Relaxed structures from a DFT study of the reaction N-AlMe2* + H → N-AlMe(CH2)* + H2 (hydrogen abstraction by a radical; following N-H* + AlMe3 → N-AlMe2* + CH4; the grafted Al is bonded to one N and one NH2 of the surface) on AlN(10-10), with one NH2 on each top Al and one H on each top N

They can include metastable forms, forms that only their symmetry keeps from distorting, and reference structures, such as a clean host or a free molecule. Many lattices were held, and may come from another functional. Learned potentials proposed many of the starting structures, and made any amorphous part.

A slab (49 Al, 2 C, 42 H and 60 N atoms, net moment 1 μB), relaxed in r2SCAN+rVV10 with the first 72 atoms held:
153
Lattice="10.556 0 0 -4.6852 8.7729 0 0 0 30" pbc="T T F"
H 1.182 0.505 6
H 3.92 1.971 6
H 6.657 3.428 6
H -1.161 4.895 6
H 1.577 6.352 6
H 4.315 7.818 6
H 2.739 0.37 6.476
H 5.476 1.83 6.475
H 8.215 3.294 6.476
H 0.396 4.754 6.476
H 3.135 6.218 6.476
H 5.872 7.679 6.476
N 1.778 0.233 6.77
N 4.515 1.695 6.77
N 7.253 3.156 6.77
N -0.566 4.62 6.77
N 2.173 6.081 6.771
N 4.91 7.544 6.77
H 8.093 1.277 7.665
H 0.274 2.738 7.665
H 3.012 4.201 7.665
H 5.75 5.662 7.665
H -2.068 7.125 7.665
H 0.67 8.586 7.665
Al 1.391 0.721 8.49
Al 4.128 2.183 8.49
Al 6.866 3.645 8.49
Al -0.952 5.107 8.49
Al 1.786 6.569 8.49
Al 4.524 8.031 8.49
N 8.298 0.921 8.608
N 0.48 2.384 8.607
N 3.218 3.846 8.607
N 5.956 5.308 8.607
N -1.863 6.77 8.607
N 0.875 8.232 8.607
N 3.023 0.95 9.423
N 5.761 2.412 9.423
N -2.057 3.875 9.423
N 0.681 5.337 9.423
N 3.418 6.799 9.423
N -4.4 8.261 9.423
Al 6.633 0.752 9.457
Al 9.371 2.214 9.457
Al 1.553 3.676 9.457
Al 4.29 5.138 9.457
Al 7.028 6.6 9.457
Al -0.79 8.062 9.457
Al 0.003 0.001 11.213
N 6.924 0.212 11.232
Al 2.741 1.463 11.213
N -0.894 1.674 11.232
Al 5.479 2.925 11.213
N 1.844 3.136 11.232
Al -2.339 4.387 11.213
N 4.581 4.598 11.232
Al 0.398 5.849 11.213
N -3.237 6.06 11.232
Al 3.136 7.311 11.213
N -0.499 7.522 11.232
Al 5.278 0.001 12.131
N 1.648 0.214 12.116
Al 8.016 1.463 12.131
N 4.386 1.676 12.116
Al 0.198 2.925 12.131
N 7.124 3.138 12.116
Al 2.936 4.387 12.131
N -0.694 4.6 12.116
Al 5.673 5.849 12.131
N 2.043 6.062 12.116
Al -2.145 7.311 12.131
N 4.781 7.524 12.116
Al 1.369 0.732 13.903
N 8.294 0.943 13.915
Al 4.108 2.193 13.9
N 0.476 2.408 13.92
Al 6.846 3.658 13.903
N 3.213 3.868 13.919
Al -0.966 5.123 13.908
N 5.949 5.331 13.92
Al 1.765 6.579 13.911
N -1.866 6.791 13.916
Al 4.496 8.04 13.907
N 0.873 8.253 13.919
Al 6.654 0.728 14.816
N 3.019 0.94 14.793
Al 9.382 2.195 14.813
N 5.756 2.402 14.793
Al 1.567 3.661 14.82
N -2.06 3.871 14.795
Al 4.301 5.122 14.819
N 0.676 5.335 14.822
Al -3.512 6.584 14.815
N 3.405 6.793 14.82
Al -0.774 8.035 14.816
N 6.143 8.252 14.793
Al 10.536 0.026 16.564
N 6.934 0.207 16.609
Al 2.724 1.492 16.562
N 9.642 1.674 16.601
Al 5.456 2.953 16.56
N 1.842 3.15 16.607
Al -2.349 4.419 16.564
N 4.577 4.61 16.605
Al 0.431 5.864 16.622
N -3.221 6.074 16.602
Al 3.099 7.296 16.616
N -0.488 7.51 16.605
N 1.65 0.2 17.382
N 4.398 1.648 17.403
N 7.121 3.141 17.389
N -0.685 4.568 17.43
N 4.792 7.504 17.423
Al 8.003 1.477 17.53
Al 0.212 2.88 17.528
Al 2.941 4.389 17.54
Al 5.701 5.825 17.524
Al -2.134 7.328 17.527
Al 0.6 8.764 17.481
N 2.044 6.062 17.569
H 1.425 0.612 18.307
H 4.158 2.025 18.335
H 6.891 3.513 18.325
H -0.836 4.842 18.403
H 4.651 7.775 18.398
N 0.529 2.23 19.197
N 3.354 3.768 19.214
N 6.089 5.282 19.231
N 8.033 1.239 19.336
N -1.89 7.125 19.321
N 0.909 8.251 19.259
Al 1.837 6.543 19.434
H 4.301 3.938 19.54
H 6.987 5.642 19.547
H 6.185 0.202 19.684
H 0.007 8.198 19.738
H -0.253 1.991 19.792
H 1.306 2.537 19.763
H -1.358 6.438 19.835
H 8.44 0.494 19.883
H 7.948 2.054 19.932
H 2.742 3.872 20.012
H 5.432 5.468 19.979
H -2.55 7.55 19.962
H -0.113 4.754 20.245
H 4.352 7.36 20.246
C 0.668 5.43 20.609
C 3.406 6.935 20.601
H 3.681 6.018 21.137
H 1.279 4.815 21.284
H 0.172 6.158 21.282
H 3.037 7.623 21.376
H -0.793 7.45 22.11

A slab (49 Al, 2 C, 42 H and 60 N atoms, net moment 1 μB), relaxed in r2SCAN+rVV10 with the first 72 atoms held:
153
Lattice="10.556 0 0 -4.6852 8.7729 0 0 0 30" pbc="T T F"
H 1.182 0.505 6
H 3.92 1.971 6
H 6.657 3.428 6
H -1.161 4.895 6
H 1.577 6.352 6
H 4.315 7.818 6
H 2.739 0.37 6.476
H 5.476 1.83 6.475
H 8.215 3.294 6.476
H 0.396 4.754 6.476
H 3.135 6.218 6.476
H 5.872 7.679 6.476
N 1.778 0.233 6.77
N 4.515 1.695 6.77
N 7.253 3.156 6.77
N -0.566 4.62 6.77
N 2.173 6.081 6.771
N 4.91 7.544 6.77
H 8.093 1.277 7.665
H 0.274 2.738 7.665
H 3.012 4.201 7.665
H 5.75 5.662 7.665
H -2.068 7.125 7.665
H 0.67 8.586 7.665
Al 1.391 0.721 8.49
Al 4.128 2.183 8.49
Al 6.866 3.645 8.49
Al -0.952 5.107 8.49
Al 1.786 6.569 8.49
Al 4.524 8.031 8.49
N 8.298 0.921 8.608
N 0.48 2.384 8.607
N 3.218 3.846 8.607
N 5.956 5.308 8.607
N -1.863 6.77 8.607
N 0.875 8.232 8.607
N 3.023 0.95 9.423
N 5.761 2.412 9.423
N -2.057 3.875 9.423
N 0.681 5.337 9.423
N 3.418 6.799 9.423
N -4.4 8.261 9.423
Al 6.633 0.752 9.457
Al 9.371 2.214 9.457
Al 1.553 3.676 9.457
Al 4.29 5.138 9.457
Al 7.028 6.6 9.457
Al -0.79 8.062 9.457
Al 0.003 0.001 11.213
N 6.924 0.212 11.232
Al 2.741 1.463 11.213
N -0.894 1.674 11.232
Al 5.479 2.925 11.213
N 1.844 3.136 11.232
Al -2.339 4.387 11.213
N 4.581 4.598 11.232
Al 0.398 5.849 11.213
N -3.237 6.06 11.232
Al 3.136 7.311 11.213
N -0.499 7.522 11.232
Al 5.278 0.001 12.131
N 1.648 0.214 12.116
Al 8.016 1.463 12.131
N 4.386 1.676 12.116
Al 0.198 2.925 12.131
N 7.124 3.138 12.116
Al 2.936 4.387 12.131
N -0.694 4.6 12.116
Al 5.673 5.849 12.131
N 2.043 6.062 12.116
Al -2.145 7.311 12.131
N 4.781 7.524 12.116
Al 1.369 0.732 13.902
N 8.294 0.943 13.915
Al 4.108 2.194 13.9
N 0.477 2.407 13.92
Al 6.847 3.658 13.904
N 3.213 3.868 13.919
Al -0.966 5.122 13.909
N 5.949 5.33 13.921
Al 1.765 6.579 13.911
N -1.866 6.791 13.916
Al 4.497 8.04 13.906
N 0.873 8.253 13.919
Al 6.654 0.729 14.815
N 3.02 0.94 14.792
Al -1.173 2.196 14.812
N 5.755 2.403 14.795
Al 1.567 3.661 14.82
N -2.059 3.872 14.797
Al 4.301 5.122 14.82
N 0.676 5.334 14.823
Al -3.511 6.582 14.816
N 3.406 6.793 14.818
Al -0.773 8.034 14.815
N 6.143 8.251 14.791
Al 10.537 0.025 16.56
N 6.935 0.209 16.608
Al 2.723 1.492 16.561
N 9.644 1.673 16.598
Al 5.456 2.955 16.562
N 1.842 3.151 16.608
Al -2.345 4.418 16.57
N 4.576 4.61 16.609
Al 0.429 5.862 16.624
N -3.22 6.073 16.604
Al 3.1 7.298 16.612
N -0.487 7.509 16.605
N 1.651 0.196 17.376
N 4.396 1.651 17.405
N 7.122 3.139 17.392
N -0.681 4.563 17.44
N 4.792 7.504 17.422
Al 8.006 1.477 17.528
Al 0.214 2.875 17.53
Al 2.938 4.391 17.543
Al 5.702 5.825 17.526
Al -2.131 7.327 17.53
Al 0.599 8.766 17.475
N 2.045 6.068 17.564
H 1.423 0.607 18.3
H 4.16 2.014 18.342
H 6.892 3.512 18.328
H -0.826 4.846 18.414
H 4.655 7.781 18.396
N 0.552 2.206 19.189
N 3.318 3.777 19.231
N 6.093 5.283 19.231
N 8.047 1.235 19.336
N -1.874 7.109 19.317
N 0.922 8.278 19.258
Al 1.826 6.56 19.418
H 6.999 5.63 19.543
H 4.262 3.943 19.567
H 6.213 0.229 19.664
H 1.373 2.462 19.72
H 0.026 8.242 19.748
H -0.204 1.952 19.811
H -1.243 6.475 19.8
H 8.465 0.491 19.876
H 7.99 2.055 19.928
H 2.692 3.942 20.011
H 5.443 5.461 19.987
H -2.516 7.505 19.992
H 4.332 7.321 20.247
H 0.232 4.416 20.294
C 0.593 5.433 20.461
C 3.382 6.917 20.614
H 3.642 6.001 21.158
H 3.024 7.621 21.379
H 0.308 5.767 21.466
H -0.7 8.206 22.086
H 3.905 0.118 22.366

A slab (49 Al, 2 C, 40 H and 60 N atoms, net moment 1 μB), relaxed in r2SCAN+rVV10 with the first 72 atoms held:
151
Lattice="10.556 0 0 -4.6852 8.7729 0 0 0 30" pbc="T T F"
H 1.182 0.505 6
H 3.919 1.971 6
H 6.657 3.428 6
H -1.161 4.895 6
H 1.577 6.352 6
H 4.315 7.818 6
H 2.739 0.37 6.476
H 5.476 1.83 6.475
H 8.215 3.294 6.476
H 0.396 4.754 6.475
H 3.135 6.218 6.476
H 5.872 7.679 6.476
N 1.778 0.233 6.77
N 4.515 1.695 6.77
N 7.253 3.156 6.771
N -0.566 4.62 6.77
N 2.173 6.081 6.771
N 4.91 7.544 6.77
H 8.093 1.277 7.665
H 0.274 2.738 7.665
H 3.012 4.201 7.665
H 5.75 5.662 7.665
H -2.068 7.125 7.665
H 0.67 8.586 7.665
Al 1.391 0.721 8.49
Al 4.128 2.183 8.49
Al 6.866 3.645 8.49
Al -0.952 5.107 8.49
Al 1.786 6.569 8.49
Al 4.524 8.031 8.49
N 8.298 0.921 8.607
N 0.48 2.384 8.607
N 3.218 3.846 8.607
N 5.956 5.308 8.607
N -1.863 6.77 8.607
N 0.875 8.232 8.607
N 3.023 0.95 9.423
N 5.761 2.412 9.423
N -2.057 3.875 9.423
N 0.681 5.337 9.423
N 3.418 6.799 9.423
N -4.4 8.261 9.423
Al 6.633 0.752 9.457
Al 9.371 2.214 9.457
Al 1.553 3.676 9.457
Al 4.29 5.138 9.457
Al 7.028 6.6 9.457
Al -0.79 8.062 9.457
Al 0.003 0.001 11.213
N 6.924 0.212 11.232
Al 2.741 1.463 11.213
N -0.894 1.674 11.232
Al 5.479 2.925 11.213
N 1.843 3.136 11.232
Al -2.339 4.387 11.213
N 4.581 4.598 11.232
Al 0.398 5.849 11.213
N -3.237 6.06 11.232
Al 3.136 7.311 11.213
N -0.499 7.522 11.232
Al 5.278 0.001 12.131
N 1.648 0.213 12.116
Al 8.016 1.463 12.131
N 4.386 1.676 12.116
Al 0.198 2.925 12.131
N 7.124 3.138 12.116
Al 2.936 4.387 12.131
N -0.694 4.6 12.116
Al 5.673 5.849 12.131
N 2.043 6.062 12.116
Al -2.145 7.311 12.131
N 4.781 7.524 12.116
Al 1.369 0.732 13.902
N 8.294 0.943 13.915
Al 4.108 2.194 13.9
N 0.477 2.408 13.92
Al 6.847 3.659 13.903
N 3.213 3.869 13.919
Al -0.966 5.122 13.908
N 5.949 5.331 13.92
Al 1.765 6.579 13.911
N -1.866 6.792 13.916
Al 4.497 8.04 13.906
N 0.873 8.253 13.919
Al 6.654 0.729 14.815
N 3.02 0.94 14.792
Al -1.174 2.196 14.812
N 5.755 2.403 14.795
Al 1.566 3.662 14.82
N -2.06 3.872 14.797
Al 4.301 5.122 14.819
N 0.676 5.335 14.823
Al -3.511 6.583 14.816
N 3.406 6.794 14.818
Al -0.773 8.034 14.816
N 6.143 8.251 14.791
Al 10.537 0.025 16.56
N 6.934 0.209 16.609
Al 2.723 1.492 16.56
N 9.643 1.674 16.598
Al 5.456 2.955 16.562
N 1.842 3.151 16.607
Al -2.345 4.419 16.57
N 4.576 4.611 16.608
Al 0.429 5.862 16.624
N -3.22 6.074 16.604
Al 3.1 7.299 16.612
N -0.488 7.509 16.606
N 1.65 0.197 17.375
N 4.395 1.651 17.405
N 7.121 3.14 17.392
N -0.682 4.564 17.44
N 4.792 7.504 17.421
Al 8.005 1.477 17.528
Al 0.213 2.876 17.529
Al 2.938 4.392 17.543
Al 5.702 5.826 17.526
Al -2.132 7.328 17.531
Al 0.598 8.766 17.477
N 2.045 6.068 17.564
H 1.423 0.608 18.3
H 4.157 2.017 18.34
H 6.891 3.513 18.327
H -0.826 4.847 18.414
H 4.655 7.782 18.396
N 0.548 2.206 19.189
N 3.321 3.776 19.229
N 6.094 5.283 19.231
N 8.045 1.236 19.336
N -1.873 7.113 19.318
N 0.925 8.278 19.26
Al 1.829 6.561 19.419
H 7 5.63 19.542
H 4.265 3.941 19.564
H 6.219 0.229 19.662
H 1.364 2.47 19.725
H -0.211 1.955 19.807
H -1.24 6.481 19.801
H 0.031 8.243 19.754
H 8.468 0.494 19.875
H 7.989 2.057 19.928
H 2.698 3.938 20.012
H 5.445 5.46 19.987
H -2.522 7.499 19.992
H 4.338 7.324 20.244
H 0.224 4.423 20.297
C 0.595 5.436 20.463
C 3.388 6.92 20.611
H 3.647 6.003 21.153
H 3.032 7.624 21.378
H 0.307 5.78 21.464

A slab (49 Al, 2 C, 40 H and 60 N atoms, net moment 1 μB), relaxed in r2SCAN+rVV10 with the first 72 atoms held:
151
Lattice="10.556 0 0 -4.6852 8.7729 0 0 0 30" pbc="T T F"
H 1.182 0.505 6
H 3.919 1.971 6
H 6.657 3.428 6
H -1.161 4.895 6
H 1.577 6.352 6
H 4.315 7.818 6
H 2.739 0.37 6.476
H 5.476 1.83 6.475
H 8.215 3.294 6.476
H 0.396 4.754 6.475
H 3.135 6.218 6.476
H 5.872 7.679 6.476
N 1.778 0.233 6.77
N 4.515 1.695 6.77
N 7.253 3.156 6.771
N -0.566 4.62 6.77
N 2.173 6.081 6.771
N 4.91 7.544 6.77
H 8.093 1.277 7.665
H 0.274 2.738 7.665
H 3.012 4.201 7.665
H 5.75 5.662 7.665
H -2.068 7.125 7.665
H 0.67 8.586 7.665
Al 1.391 0.721 8.49
Al 4.128 2.183 8.49
Al 6.866 3.645 8.49
Al -0.952 5.107 8.49
Al 1.786 6.569 8.49
Al 4.524 8.031 8.49
N 8.298 0.921 8.607
N 0.48 2.384 8.607
N 3.218 3.846 8.607
N 5.956 5.308 8.607
N -1.863 6.77 8.607
N 0.875 8.232 8.607
N 3.023 0.95 9.423
N 5.761 2.412 9.423
N -2.057 3.875 9.423
N 0.681 5.337 9.423
N 3.418 6.799 9.423
N -4.4 8.261 9.423
Al 6.633 0.752 9.457
Al 9.371 2.214 9.457
Al 1.553 3.676 9.457
Al 4.29 5.138 9.457
Al 7.028 6.6 9.457
Al -0.79 8.062 9.457
Al 0.003 0.001 11.213
N 6.924 0.212 11.232
Al 2.741 1.463 11.213
N -0.894 1.674 11.232
Al 5.479 2.925 11.213
N 1.843 3.136 11.232
Al -2.339 4.387 11.213
N 4.581 4.598 11.232
Al 0.398 5.849 11.213
N -3.237 6.06 11.232
Al 3.136 7.311 11.213
N -0.499 7.522 11.232
Al 5.278 0.001 12.131
N 1.648 0.213 12.116
Al 8.016 1.463 12.131
N 4.386 1.676 12.116
Al 0.198 2.925 12.131
N 7.124 3.138 12.116
Al 2.936 4.387 12.131
N -0.694 4.6 12.116
Al 5.673 5.849 12.131
N 2.043 6.062 12.116
Al -2.145 7.311 12.131
N 4.781 7.524 12.116
Al 1.368 0.733 13.903
N 8.294 0.942 13.916
Al 4.108 2.194 13.9
N 0.476 2.408 13.921
Al 6.847 3.657 13.902
N 3.213 3.869 13.919
Al -0.966 5.123 13.906
N 5.949 5.33 13.92
Al 1.767 6.58 13.911
N -1.867 6.792 13.915
Al 4.497 8.039 13.908
N 0.871 8.252 13.919
Al 6.654 0.726 14.816
N 3.019 0.941 14.795
Al 9.382 2.193 14.816
N 5.755 2.401 14.792
Al 1.567 3.662 14.819
N -2.058 3.871 14.791
Al 4.301 5.122 14.82
N 0.676 5.335 14.818
Al -3.513 6.584 14.812
N 3.407 6.793 14.823
Al -0.776 8.035 14.815
N 6.144 8.253 14.798
Al 10.532 0.021 16.57
N 6.931 0.197 16.606
Al 2.725 1.497 16.562
N 9.644 1.668 16.604
Al 5.461 2.955 16.561
N 1.839 3.149 16.608
Al -2.351 4.417 16.56
N 4.572 4.609 16.608
Al 0.426 5.87 16.612
N -3.224 6.077 16.598
Al 3.104 7.291 16.624
N -0.5 7.514 16.609
N 1.645 0.216 17.392
N 4.399 1.653 17.405
N 7.134 3.125 17.376
N -0.686 4.579 17.421
N 4.801 7.492 17.44
Al 7.997 1.462 17.531
Al 0.203 2.889 17.525
Al 2.931 4.389 17.543
Al 5.708 5.809 17.529
Al -2.149 7.329 17.527
Al 0.598 8.766 17.477
N 2.035 6.063 17.564
H 1.464 0.614 18.328
H 4.227 2.054 18.341
H 6.919 3.544 18.301
H -0.841 4.847 18.395
H 4.646 7.768 18.415
N 0.436 2.265 19.231
N 3.228 3.73 19.23
N 6.079 5.159 19.189
N 8.034 1.127 19.318
N -1.97 7.164 19.335
N 0.826 8.226 19.26
Al 1.748 6.518 19.42
H -0.355 1.704 19.545
H 2.568 3.036 19.566
H 6.042 0.177 19.75
H 5.406 4.63 19.727
H -0.112 8.126 19.666
H 8.21 0.25 19.801
H 6.712 5.65 19.805
H -1.584 6.402 19.875
H -2.621 7.666 19.927
H 8.073 1.881 19.992
H 0.65 2.905 19.986
H 3.442 4.338 20.013
H -0.284 4.859 20.243
H 4.418 6.651 20.297
C 3.371 6.91 20.464
C 0.576 5.429 20.612
H 1.193 4.707 21.162
H 0.184 6.119 21.373
H 3.247 7.344 21.464

A slab (49 Al, 2 C, 40 H and 60 N atoms, net moment 1 μB), relaxed in r2SCAN+rVV10 with the first 72 atoms held:
151
Lattice="10.556 0 0 -4.6852 8.7729 0 0 0 30" pbc="T T F"
H 1.182 0.505 6
H 3.919 1.971 6
H 6.657 3.428 6
H -1.161 4.895 6
H 1.577 6.352 6
H 4.315 7.818 6
H 2.739 0.37 6.476
H 5.476 1.83 6.475
H 8.215 3.294 6.476
H 0.396 4.754 6.475
H 3.135 6.218 6.476
H 5.872 7.679 6.476
N 1.778 0.233 6.77
N 4.515 1.695 6.77
N 7.253 3.156 6.771
N -0.566 4.62 6.77
N 2.173 6.081 6.771
N 4.91 7.544 6.77
H 8.093 1.277 7.665
H 0.274 2.738 7.665
H 3.012 4.201 7.665
H 5.75 5.662 7.665
H -2.068 7.125 7.665
H 0.67 8.586 7.665
Al 1.391 0.721 8.49
Al 4.128 2.183 8.49
Al 6.866 3.645 8.49
Al -0.952 5.107 8.49
Al 1.786 6.569 8.49
Al 4.524 8.031 8.49
N 8.298 0.921 8.607
N 0.48 2.384 8.607
N 3.218 3.846 8.607
N 5.956 5.308 8.607
N -1.863 6.77 8.607
N 0.875 8.232 8.607
N 3.023 0.95 9.423
N 5.761 2.412 9.423
N -2.057 3.875 9.423
N 0.681 5.337 9.423
N 3.418 6.799 9.423
N -4.4 8.261 9.423
Al 6.633 0.752 9.457
Al 9.371 2.214 9.457
Al 1.553 3.676 9.457
Al 4.29 5.138 9.457
Al 7.028 6.6 9.457
Al -0.79 8.062 9.457
Al 0.003 0.001 11.213
N 6.924 0.212 11.232
Al 2.741 1.463 11.213
N -0.894 1.674 11.232
Al 5.479 2.925 11.213
N 1.843 3.136 11.232
Al -2.339 4.387 11.213
N 4.581 4.598 11.232
Al 0.398 5.849 11.213
N -3.237 6.06 11.232
Al 3.136 7.311 11.213
N -0.499 7.522 11.232
Al 5.278 0.001 12.131
N 1.648 0.213 12.116
Al 8.016 1.463 12.131
N 4.386 1.676 12.116
Al 0.198 2.925 12.131
N 7.124 3.138 12.116
Al 2.936 4.387 12.131
N -0.694 4.6 12.116
Al 5.673 5.849 12.131
N 2.043 6.062 12.116
Al -2.145 7.311 12.131
N 4.781 7.524 12.116
Al 1.369 0.733 13.902
N 8.294 0.943 13.916
Al 4.109 2.194 13.9
N 0.476 2.407 13.92
Al 6.847 3.658 13.903
N 3.213 3.868 13.919
Al -0.966 5.122 13.907
N 5.95 5.33 13.92
Al 1.767 6.579 13.911
N -1.866 6.792 13.915
Al 4.497 8.039 13.907
N 0.872 8.252 13.919
Al 6.653 0.727 14.815
N 3.02 0.94 14.793
Al 9.382 2.195 14.815
N 5.755 2.402 14.793
Al 1.567 3.661 14.819
N -2.058 3.872 14.795
Al 4.301 5.122 14.819
N 0.677 5.335 14.82
Al -3.511 6.583 14.813
N 3.407 6.793 14.821
Al -0.775 8.034 14.815
N 6.144 8.252 14.793
Al 10.535 0.023 16.562
N 6.932 0.199 16.606
Al 2.726 1.494 16.559
N 9.645 1.67 16.604
Al 5.461 2.955 16.562
N 1.839 3.147 16.607
Al -2.349 4.417 16.567
N 4.572 4.61 16.608
Al 0.428 5.867 16.617
N -3.222 6.077 16.601
Al 3.102 7.293 16.62
N -0.496 7.511 16.608
N 1.644 0.212 17.384
N 4.399 1.65 17.403
N 7.131 3.126 17.384
N -0.684 4.575 17.429
N 4.799 7.497 17.429
Al 7.999 1.463 17.528
Al 0.206 2.887 17.528
Al 2.931 4.386 17.541
Al 5.706 5.812 17.528
Al -2.144 7.332 17.531
Al 0.598 8.763 17.477
N 2.042 6.063 17.567
H 1.46 0.611 18.32
H 4.226 2.052 18.338
H 6.909 3.546 18.307
H -0.838 4.856 18.401
H 4.661 7.777 18.403
N 0.45 2.234 19.225
N 3.211 3.711 19.221
N 6.083 5.193 19.195
N 8.036 1.147 19.325
N -1.951 7.163 19.331
N 0.876 8.244 19.259
Al 1.752 6.507 19.425
H 2.579 2.987 19.544
H -0.358 1.713 19.559
H 6.139 0.192 19.702
H -0.041 8.185 19.712
H 8.329 0.329 19.84
H 5.395 4.766 19.798
H 6.77 5.687 19.751
H -1.426 6.474 19.859
H 8.04 1.936 19.961
H 0.737 2.844 19.98
H 3.446 4.28 20.023
H -2.584 7.641 19.96
H 4.311 7.051 20.228
H -0.169 4.582 20.284
C 0.464 5.45 20.477
C 3.316 6.821 20.625
H 3.47 5.952 21.278
H 3.043 7.636 21.311
H 0.36 5.738 21.531

A slab (49 Al, 2 C, 40 H and 60 N atoms, net moment 1 μB), relaxed in r2SCAN+rVV10 with the first 72 atoms held:
151
Lattice="10.556 0 0 -4.6852 8.7729 0 0 0 30" pbc="T T F"
H 1.182 0.505 6
H 3.919 1.971 6
H 6.657 3.428 6
H -1.161 4.895 6
H 1.577 6.352 6
H 4.315 7.818 6
H 2.739 0.37 6.476
H 5.476 1.83 6.475
H 8.215 3.294 6.476
H 0.396 4.754 6.475
H 3.135 6.218 6.476
H 5.872 7.679 6.476
N 1.778 0.233 6.77
N 4.515 1.695 6.77
N 7.253 3.156 6.771
N -0.566 4.62 6.77
N 2.173 6.081 6.771
N 4.91 7.544 6.77
H 8.093 1.277 7.665
H 0.274 2.738 7.665
H 3.012 4.201 7.665
H 5.75 5.662 7.665
H -2.068 7.125 7.665
H 0.67 8.586 7.665
Al 1.391 0.721 8.49
Al 4.128 2.183 8.49
Al 6.866 3.645 8.49
Al -0.952 5.107 8.49
Al 1.786 6.569 8.49
Al 4.524 8.031 8.49
N 8.298 0.921 8.607
N 0.48 2.384 8.607
N 3.218 3.846 8.607
N 5.956 5.308 8.607
N -1.863 6.77 8.607
N 0.875 8.232 8.607
N 3.023 0.95 9.423
N 5.761 2.412 9.423
N -2.057 3.875 9.423
N 0.681 5.337 9.423
N 3.418 6.799 9.423
N -4.4 8.261 9.423
Al 6.633 0.752 9.457
Al 9.371 2.214 9.457
Al 1.553 3.676 9.457
Al 4.29 5.138 9.457
Al 7.028 6.6 9.457
Al -0.79 8.062 9.457
Al 0.003 0.001 11.213
N 6.924 0.212 11.232
Al 2.741 1.463 11.213
N -0.894 1.674 11.232
Al 5.479 2.925 11.213
N 1.843 3.136 11.232
Al -2.339 4.387 11.213
N 4.581 4.598 11.232
Al 0.398 5.849 11.213
N -3.237 6.06 11.232
Al 3.136 7.311 11.213
N -0.499 7.522 11.232
Al 5.278 0.001 12.131
N 1.648 0.213 12.116
Al 8.016 1.463 12.131
N 4.386 1.676 12.116
Al 0.198 2.925 12.131
N 7.124 3.138 12.116
Al 2.936 4.387 12.131
N -0.694 4.6 12.116
Al 5.673 5.849 12.131
N 2.043 6.062 12.116
Al -2.145 7.311 12.131
N 4.781 7.524 12.116
Al 1.369 0.732 13.902
N 8.294 0.943 13.914
Al 4.108 2.194 13.9
N 0.477 2.407 13.919
Al 6.847 3.659 13.904
N 3.213 3.869 13.919
Al -0.966 5.122 13.909
N 5.95 5.33 13.92
Al 1.765 6.579 13.911
N -1.865 6.792 13.916
Al 4.497 8.04 13.906
N 0.873 8.253 13.919
Al 6.654 0.729 14.815
N 3.02 0.94 14.792
Al -1.173 2.196 14.812
N 5.755 2.403 14.795
Al 1.567 3.661 14.82
N -2.059 3.872 14.798
Al 4.301 5.122 14.819
N 0.676 5.334 14.823
Al -3.51 6.583 14.816
N 3.406 6.794 14.817
Al -0.773 8.034 14.816
N 6.144 8.251 14.791
Al 10.538 0.025 16.56
N 6.935 0.209 16.609
Al 2.723 1.492 16.561
N 9.644 1.673 16.598
Al 5.457 2.955 16.562
N 1.843 3.151 16.607
Al -2.344 4.419 16.571
N 4.577 4.61 16.608
Al 0.431 5.862 16.625
N -3.219 6.073 16.604
Al 3.101 7.299 16.611
N -0.487 7.509 16.607
N 1.652 0.196 17.375
N 4.396 1.651 17.405
N 7.122 3.14 17.392
N -0.68 4.564 17.441
N 4.793 7.504 17.42
Al 8.005 1.477 17.528
Al 0.214 2.875 17.529
Al 2.939 4.392 17.542
Al 5.702 5.826 17.525
Al -2.131 7.327 17.532
Al 0.599 8.766 17.478
N 2.047 6.068 17.564
H 1.423 0.606 18.3
H 4.158 2.017 18.341
H 6.892 3.512 18.327
H -0.821 4.846 18.417
H 4.656 7.781 18.395
N 0.55 2.202 19.188
N 3.322 3.775 19.229
N 6.092 5.283 19.23
N 8.043 1.238 19.336
N -1.874 7.113 19.319
N 0.924 8.276 19.261
Al 1.835 6.562 19.419
H 6.995 5.633 19.544
H 4.266 3.941 19.564
H 6.214 0.229 19.666
H 1.367 2.463 19.722
H -0.209 1.954 19.807
H -1.242 6.482 19.804
H 0.029 8.235 19.752
H 8.464 0.495 19.876
H 7.989 2.06 19.927
H 2.698 3.936 20.012
H 5.44 5.46 19.984
H -2.525 7.5 19.99
H 4.348 7.333 20.243
H 0.252 4.413 20.303
C 0.605 5.434 20.463
C 3.397 6.929 20.607
H 3.656 6.013 21.152
H 3.039 7.633 21.374
H 0.294 5.787 21.454
